Relaxed surfaces of TaZnCo6 (Fm-3m)

Miller indices refer to the conventional cell with roughly a = 7.2 Å. A slab's termination, or an adsorbate's site, needn't be the most stable one. Unless it was free, the lattice is the bulk crystal's, which may come from another functional.

A (111) slab (18 Co, 3 Ta and 3 Zn atoms, net moment 23.6 μB), relaxed in r2SCAN with the first 8 atoms held:
24
Lattice="5.1063 0 0 -2.5531 4.4221 0 0 0 25.3231" pbc="T T F"
Co 0 1.474 11.619
Zn 2.553 1.474 11.619
Co -1.277 3.685 11.619
Co 1.277 3.685 11.619
Co 1.277 0.737 13.704
Co 3.83 0.737 13.704
Ta 0 2.948 13.704
Co 2.553 2.948 13.704
Zn 0 2.948 7.324
Co 1.329 0.767 7.51
Co 3.778 0.767 7.51
Co 2.553 2.888 7.51
Ta 0 0 9.456
Co -1.267 2.216 9.545
Co 1.267 2.216 9.545
Co 0 4.412 9.545
Zn 0 0 15.776
Co 2.553 0.031 15.822
Co 1.304 2.195 15.822
Co 3.803 2.195 15.822
Co 0 1.504 17.833
Co -1.25 3.67 17.833
Co 1.25 3.67 17.833
Ta 2.553 1.474 18.021

A (110) slab (24 Co, 4 Ta and 4 Zn atoms, net moment 31.5 μB), relaxed in r2SCAN:
32
Lattice="5.1063 0 0 0 7.2213 0 0 0 25.1125" pbc="T T F"
Co 1.305 1.787 7.673
Co 3.801 1.787 7.673
Zn 0 3.779 8.608
Ta 0 7.1 8.626
Co 2.553 0.024 8.804
Co 2.553 3.57 8.782
Co 1.225 1.771 10.006
Co 3.881 1.771 10.006
Co 1.279 5.432 9.982
Co 3.827 5.432 9.982
Co 0 7.212 11.222
Zn 2.553 0.01 11.315
Co 0 3.635 11.263
Ta 2.553 3.61 11.267
Co 1.275 5.426 12.544
Co 3.831 5.426 12.544
Co 1.278 1.815 12.569
Co 3.829 1.815 12.569
Co 2.553 0.025 13.85
Zn 0 3.62 13.798
Ta 0 7.22 13.846
Co 2.553 3.602 13.891
Co 1.274 1.821 15.13
Co 3.832 1.821 15.13
Co 1.328 5.382 15.107
Co 3.779 5.382 15.107
Co 0 3.634 16.309
Co 0 7.181 16.331
Zn 2.553 0.168 16.505
Ta 2.553 3.489 16.487
Co 1.248 5.398 17.439
Co 3.858 5.398 17.439

A (331) slab (42 Co, 7 Ta and 7 Zn atoms, net moment 54.7 μB), relaxed in r2SCAN with the first 24 atoms held:
56
Lattice="5.1063 0 0 2.5531 11.1288 0 0 0 25.6685" pbc="T T F"
Ta 2.553 4.1 10.763
Co 5.106 4.1 10.763
Co 3.83 9.665 10.763
Co 6.383 9.665 10.763
Zn 2.553 0.586 11.592
Co 5.106 0.586 11.592
Co 3.83 6.15 11.592
Co 6.383 6.15 11.592
Co 1.277 2.636 12.42
Co 3.83 2.636 12.42
Co 2.553 8.2 12.42
Ta 5.106 8.2 12.42
Co 2.553 4.686 13.248
Zn 5.106 4.686 13.248
Co 3.83 10.25 13.248
Co 6.383 10.25 13.248
Co 2.553 1.171 14.077
Ta 5.106 1.171 14.077
Co 3.83 6.736 14.077
Co 6.383 6.736 14.077
Co 1.277 3.222 14.905
Co 3.83 3.222 14.905
Zn 2.553 8.786 14.905
Co 5.106 8.786 14.905
Ta 5.106 7.007 7.487
Co 1.328 1.534 7.595
Co 3.778 1.534 7.595
Co 2.553 7.075 7.677
Zn 5.106 3.617 8.118
Co 3.879 9.033 8.318
Co 6.334 9.033 8.318
Co 2.553 3.482 8.373
Ta 2.553 11.098 8.956
Co 5.106 11.084 9.046
Co 3.851 5.547 9.078
Co 6.362 5.547 9.078
Co 5.106 7.572 9.882
Co 1.251 2.032 9.952
Co 3.855 2.032 9.952
Zn 2.553 7.606 10.008
Ta 2.553 5.263 15.748
Co 5.106 5.299 15.681
Co 3.873 10.808 15.741
Co 6.34 10.808 15.741
Zn 2.553 1.82 16.641
Co 3.828 7.341 16.564
Co 6.385 7.341 16.564
Co 5.106 1.817 16.656
Co 1.208 3.825 17.328
Co 3.898 3.825 17.328
Co 2.553 9.349 17.343
Ta 5.106 9.258 17.483
Co 1.212 0.205 17.997
Co 3.895 0.205 17.997
Co 2.553 5.86 18.062
Zn 5.106 5.915 18.156

A (100) slab (18 Co, 3 Ta and 3 Zn atoms, net moment 25.3 μB), relaxed in r2SCAN with the first 8 atoms held:
24
Lattice="5.1063 0 0 0 5.1063 0 0 0 23.9267" pbc="T T F"
Co 1.277 1.277 11.061
Co 3.83 1.277 11.061
Co 1.277 3.83 11.061
Co 3.83 3.83 11.061
Zn 0 0 12.866
Co 2.553 0 12.866
Co 0 2.553 12.866
Ta 2.553 2.553 12.866
Co 1.283 1.283 7.447
Co 3.823 1.283 7.447
Co 1.283 3.823 7.447
Co 3.823 3.823 7.447
Ta 0 0 9.217
Zn 2.553 2.553 9.235
Co 2.553 0 9.255
Co 0 2.553 9.255
Co 1.263 1.263 14.683
Co 3.843 1.263 14.683
Co 1.263 3.843 14.683
Co 3.843 3.843 14.683
Co 2.553 0 16.311
Co 0 2.553 16.311
Ta 0 0 16.498
Zn 2.553 2.553 16.586
